Relaxed structures: Im-3m Na(100) on Pm-3m VIr3(110)

6 cells of Na(100) on 5 of VIr3(110), with [02-1] along [1-1-2]; the film is strained by +1.6% and −4.3% in the plane and +2.4% along its normal. The learned potential PET-MAD placed the film on the substrate, for up to three pairs of terminations. DFT then relaxed up to 6 Å on each side of the interface, with the rest of the substrate held and the rest of the film rigid, and the same atoms of each slab alone.

The interface (Ir75Na36V25), relaxed in r2SCAN+rVV10:
136
Lattice="-7.5993 5.3735 0 -3.7997 -10.7471 0 0 0 38.4" pbc="T T F"
Ir -7.601 -5.377 7.311
Ir -3.801 -5.377 7.311
Ir -7.601 -0.003 7.311
Ir -3.802 -0.003 7.311
Ir -0.002 -0.003 7.311
V -7.598 -8.055 7.4
V -3.798 -8.055 7.4
V -7.598 -2.681 7.4
V -3.798 -2.681 7.4
V -7.598 2.692 7.4
Ir -5.7 -9.397 8.445
Ir -5.7 -6.726 8.444
Ir -9.5 -4.024 8.445
Ir -5.7 -4.024 8.445
Ir -1.9 -4.024 8.445
Ir -9.5 -1.353 8.444
Ir -5.7 -1.353 8.444
Ir -1.901 -1.353 8.444
Ir -5.7 1.35 8.445
Ir -5.7 4.021 8.444
Ir -3.801 -8.06 9.864
V -11.397 -5.373 9.869
V -7.597 -5.373 9.869
V -3.798 -5.373 9.869
Ir -7.6 -2.687 9.864
Ir -3.801 -2.687 9.864
V -7.597 0.001 9.869
V -3.798 0.001 9.869
Ir -7.6 2.687 9.864
Ir -3.801 2.687 9.864
Ir -5.7 -6.716 11.203
Ir -9.499 -4.032 11.201
Ir -5.7 -4.032 11.201
Ir -1.9 -4.032 11.201
Ir -9.5 -1.343 11.203
Ir -5.7 -1.343 11.203
Ir -1.9 -1.343 11.203
Ir -5.7 1.342 11.201
Ir -1.9 1.342 11.201
Ir -5.7 4.031 11.203
V -3.8 -8.06 12.551
Ir -7.599 -5.373 12.551
Ir -3.8 -5.373 12.551
V -7.599 -2.687 12.551
V -3.8 -2.687 12.551
Ir -7.599 0 12.551
Ir -3.8 0 12.551
Ir 0 0 12.551
V -7.599 2.687 12.551
V -3.8 2.687 12.551
Ir -5.699 -6.717 13.894
Ir -9.499 -4.03 13.894
Ir -5.699 -4.03 13.894
Ir -1.9 -4.03 13.894
Ir -9.499 -1.343 13.894
Ir -5.699 -1.343 13.894
Ir -1.9 -1.343 13.894
Ir -5.699 1.343 13.894
Ir -1.9 1.343 13.894
Ir -5.7 4.03 13.894
Ir -3.8 -8.061 15.199
Ir -7.6 -2.687 15.2
Ir -3.8 -2.686 15.197
Ir -7.599 2.687 15.196
Ir -3.8 2.686 15.196
V -7.601 -5.375 15.302
V -3.798 -5.372 15.302
V -7.599 0.006 15.309
V -3.8 0.001 15.312
V -7.6 5.368 15.309
Ir -9.498 -6.705 16.535
Ir -5.7 -6.704 16.538
Ir -9.5 -4.048 16.538
Ir -5.699 -4.044 16.538
Ir -1.901 -4.042 16.535
Ir -9.498 -1.326 16.538
Ir -5.7 -1.327 16.535
Ir -1.899 -1.332 16.542
Ir -5.701 1.332 16.541
Ir -1.9 1.327 16.535
Ir -7.604 -5.38 17.902
Ir -3.794 -5.368 17.902
Ir -7.599 0.019 17.913
Ir -3.8 0 17.921
Ir -7.6 5.355 17.914
V -7.575 -8.062 18.085
V -3.793 -8.059 18.067
V -7.606 -2.685 18.065
V -3.824 -2.682 18.083
V -7.601 2.689 18.101
Ir -5.678 -9.357 19.186
Ir -5.674 -6.766 19.192
Ir -9.52 -3.972 19.191
Ir -5.726 -3.981 19.191
Ir -1.915 -3.959 19.194
Ir -9.477 -1.402 19.192
Ir -5.722 -1.389 19.186
Ir -1.93 -1.415 19.21
Ir -5.672 1.416 19.209
Ir -5.686 3.96 19.194
Na -7.687 -5.367 20.939
Na -3.714 -5.386 20.94
Na -0.058 -0.162 21.003
Na -7.544 0.162 21.004
Na -3.803 0.007 21.085
Na -3.635 -8.155 21.393
Na -4.479 -2.674 21.436
Na -7.738 -2.594 21.386
Na -6.872 -8.07 21.465
Na -1.6 -2.869 22.028
Na -5.974 2.873 22.024
Na -5.698 -5.352 23.466
Na -2.415 -6.142 24.401
Na -8.979 -4.582 24.398
Na -1.031 -0.744 24.635
Na -6.547 0.763 24.636
Na -6.729 -8.298 24.809
Na -4.634 -2.42 24.796
Na -3.787 -8.945 26.913
Na -5.687 -5.362 26.913
Na -1.887 -3.571 26.913
Na -7.586 -1.78 26.913
Na -3.787 0.011 26.913
Na -5.687 3.593 26.913
Na -6.646 -8.06 29.041
Na -2.846 -6.269 29.041
Na -8.545 -4.477 29.041
Na -4.746 -2.686 29.041
Na -0.946 -0.895 29.041
Na -6.646 0.896 29.041
Na -3.795 -8.953 31.199
Na -5.695 -5.37 31.199
Na -1.895 -3.579 31.199
Na -7.594 -1.788 31.199
Na -3.795 0.003 31.199
Na -5.695 3.585 31.199

The strained slab of Im-3m Na(100) alone (Na36), relaxed in r2SCAN+rVV10:
36
Lattice="-7.5993 5.3735 0 -3.7997 -10.7471 0 0 0 24" pbc="T T F"
Na -6.633 -8.051 6.633
Na -2.828 -6.263 6.637
Na -8.532 -4.471 6.631
Na -4.739 -2.684 6.641
Na -0.937 -0.893 6.639
Na -6.633 0.903 6.646
Na -3.787 -8.943 8.842
Na -5.676 -5.37 8.844
Na -1.885 -3.576 8.844
Na -7.588 -1.786 8.837
Na -3.788 0.015 8.846
Na -5.681 3.593 8.848
Na -6.633 -8.05 10.961
Na -2.827 -6.26 10.96
Na -8.532 -4.464 10.96
Na -4.739 -2.68 10.957
Na -0.936 -0.889 10.956
Na -6.645 0.897 10.955
Na -3.785 -8.943 13.083
Na -5.684 -5.361 13.083
Na -1.885 -3.57 13.083
Na -7.584 -1.779 13.083
Na -3.785 0.012 13.083
Na -5.684 3.595 13.083
Na -6.643 -8.058 15.21
Na -2.844 -6.267 15.21
Na -8.543 -4.476 15.21
Na -4.743 -2.685 15.21
Na -0.944 -0.894 15.21
Na -6.643 0.897 15.21
Na -3.793 -8.951 17.369
Na -5.692 -5.369 17.369
Na -1.893 -3.578 17.369
Na -7.592 -1.787 17.369
Na -3.793 0.005 17.369
Na -5.692 3.587 17.369

The interface (Ir75Na36V25), relaxed in r2SCAN+rVV10:
136
Lattice="-7.5993 5.3735 0 -3.7997 -10.7471 0 0 0 38.4" pbc="T T F"
Ir -9.495 -6.667 7.164
Ir -5.695 -6.667 7.164
Ir -9.498 -4.078 7.162
Ir -5.698 -4.078 7.162
Ir -1.898 -4.078 7.162
Ir -9.495 -1.294 7.164
Ir -5.695 -1.294 7.164
Ir -1.896 -1.294 7.164
Ir -5.698 1.296 7.162
Ir -1.898 1.296 7.162
V -11.396 -5.373 8.287
V -7.596 -5.373 8.287
V -3.797 -5.373 8.287
V -7.596 0 8.287
V -3.797 0 8.287
Ir -7.597 -8.059 8.432
Ir -3.798 -8.059 8.432
Ir -7.597 -2.685 8.432
Ir -3.798 -2.685 8.432
Ir -7.597 2.688 8.432
Ir -5.698 -9.4 9.762
Ir -5.701 -6.722 9.765
Ir -9.498 -4.027 9.762
Ir -5.698 -4.027 9.762
Ir -1.899 -4.027 9.762
Ir -9.5 -1.349 9.765
Ir -5.701 -1.349 9.765
Ir -1.901 -1.349 9.765
Ir -5.698 1.347 9.762
Ir -5.701 4.025 9.765
Ir -3.799 -10.746 11.106
V -3.797 -8.062 11.051
Ir -7.598 -5.372 11.106
Ir -3.799 -5.372 11.106
V -7.597 -2.688 11.051
V -3.797 -2.688 11.051
Ir -7.598 0.001 11.106
Ir -3.799 0.001 11.106
V -7.597 2.685 11.051
V -3.797 2.685 11.051
Ir -5.699 -6.717 12.429
Ir -9.499 -4.03 12.429
Ir -5.699 -4.03 12.429
Ir -1.9 -4.03 12.429
Ir -9.499 -1.343 12.429
Ir -5.699 -1.343 12.429
Ir -1.9 -1.343 12.429
Ir -5.699 1.343 12.429
Ir -1.9 1.343 12.429
Ir -5.7 4.03 12.429
Ir -3.8 -8.06 13.773
V -7.599 -5.373 13.773
V -3.8 -5.373 13.773
Ir -7.599 -2.687 13.773
Ir -3.8 -2.687 13.773
V -7.599 0 13.773
V -3.8 0 13.773
V 0 0 13.773
Ir -7.599 2.687 13.773
Ir -3.8 2.687 13.773
Ir -5.699 -9.397 15.129
Ir -5.703 -6.723 15.128
Ir -9.502 -4.021 15.134
Ir -5.696 -4.023 15.125
Ir -1.897 -4.024 15.133
Ir -9.499 -1.352 15.134
Ir -5.703 -1.351 15.127
Ir -1.898 -1.351 15.131
Ir -5.699 1.349 15.13
Ir -5.704 4.025 15.132
V -3.794 -8.06 16.42
Ir -7.605 -5.37 16.437
Ir -3.795 -5.373 16.441
V -7.6 -2.689 16.425
V -3.797 -2.685 16.43
Ir -7.6 -0.003 16.444
Ir -3.798 -0.003 16.438
Ir -0.003 0.001 16.45
V -7.602 2.691 16.43
V -3.804 2.685 16.427
Ir -9.501 -6.71 17.889
Ir -5.714 -6.714 17.881
Ir -9.508 -4.029 17.921
Ir -5.686 -4.031 17.87
Ir -1.899 -4.031 17.908
Ir -9.504 -1.347 17.921
Ir -5.69 -1.341 17.876
Ir -1.893 -1.345 17.906
Ir -5.678 1.342 17.897
Ir -1.932 1.337 17.883
V -3.812 -10.729 18.901
V -3.802 -5.402 18.889
V -7.573 -5.343 18.882
V -7.603 0.016 18.883
V -3.811 -0.016 18.898
Ir -3.852 -8.069 19.057
Ir -7.605 -8.031 19.097
Ir -7.572 -2.691 19.062
Ir -3.802 -2.692 19.087
Ir -7.572 2.667 19.076
Na -5.546 -3.962 21.044
Na -5.889 -1.184 21.028
Na -9.363 -6.079 21.056
Na -9.593 -2.599 21.108
Na -1.756 -1.787 21.059
Na -2.074 1.202 21.059
Na -5.659 -6.82 21.321
Na -1.907 -4.736 21.317
Na -5.711 1.773 21.329
Na -3.729 -10.392 23.37
Na -7.63 -3.517 23.407
Na -3.826 -1.494 23.39
Na -6.855 -0.401 24.617
Na -2.938 -7.472 24.719
Na -8.428 -6.437 24.682
Na -4.597 -4.484 24.684
Na -8.41 2.716 24.683
Na -2.894 1.366 24.768
Na -3.785 -10.507 27.046
Na -5.685 -6.925 27.046
Na -1.885 -5.133 27.046
Na -7.585 -3.342 27.046
Na -3.785 -1.551 27.046
Na -5.685 2.031 27.046
Na -2.844 -7.831 29.174
Na -8.543 -6.039 29.174
Na -4.744 -4.248 29.174
Na -0.944 -2.457 29.174
Na -6.644 -0.666 29.174
Na -2.844 1.125 29.174
Na -3.793 -10.515 31.332
Na -5.693 -6.933 31.332
Na -1.893 -5.141 31.332
Na -7.593 -3.35 31.332
Na -3.793 -1.559 31.332
Na -5.693 2.023 31.332
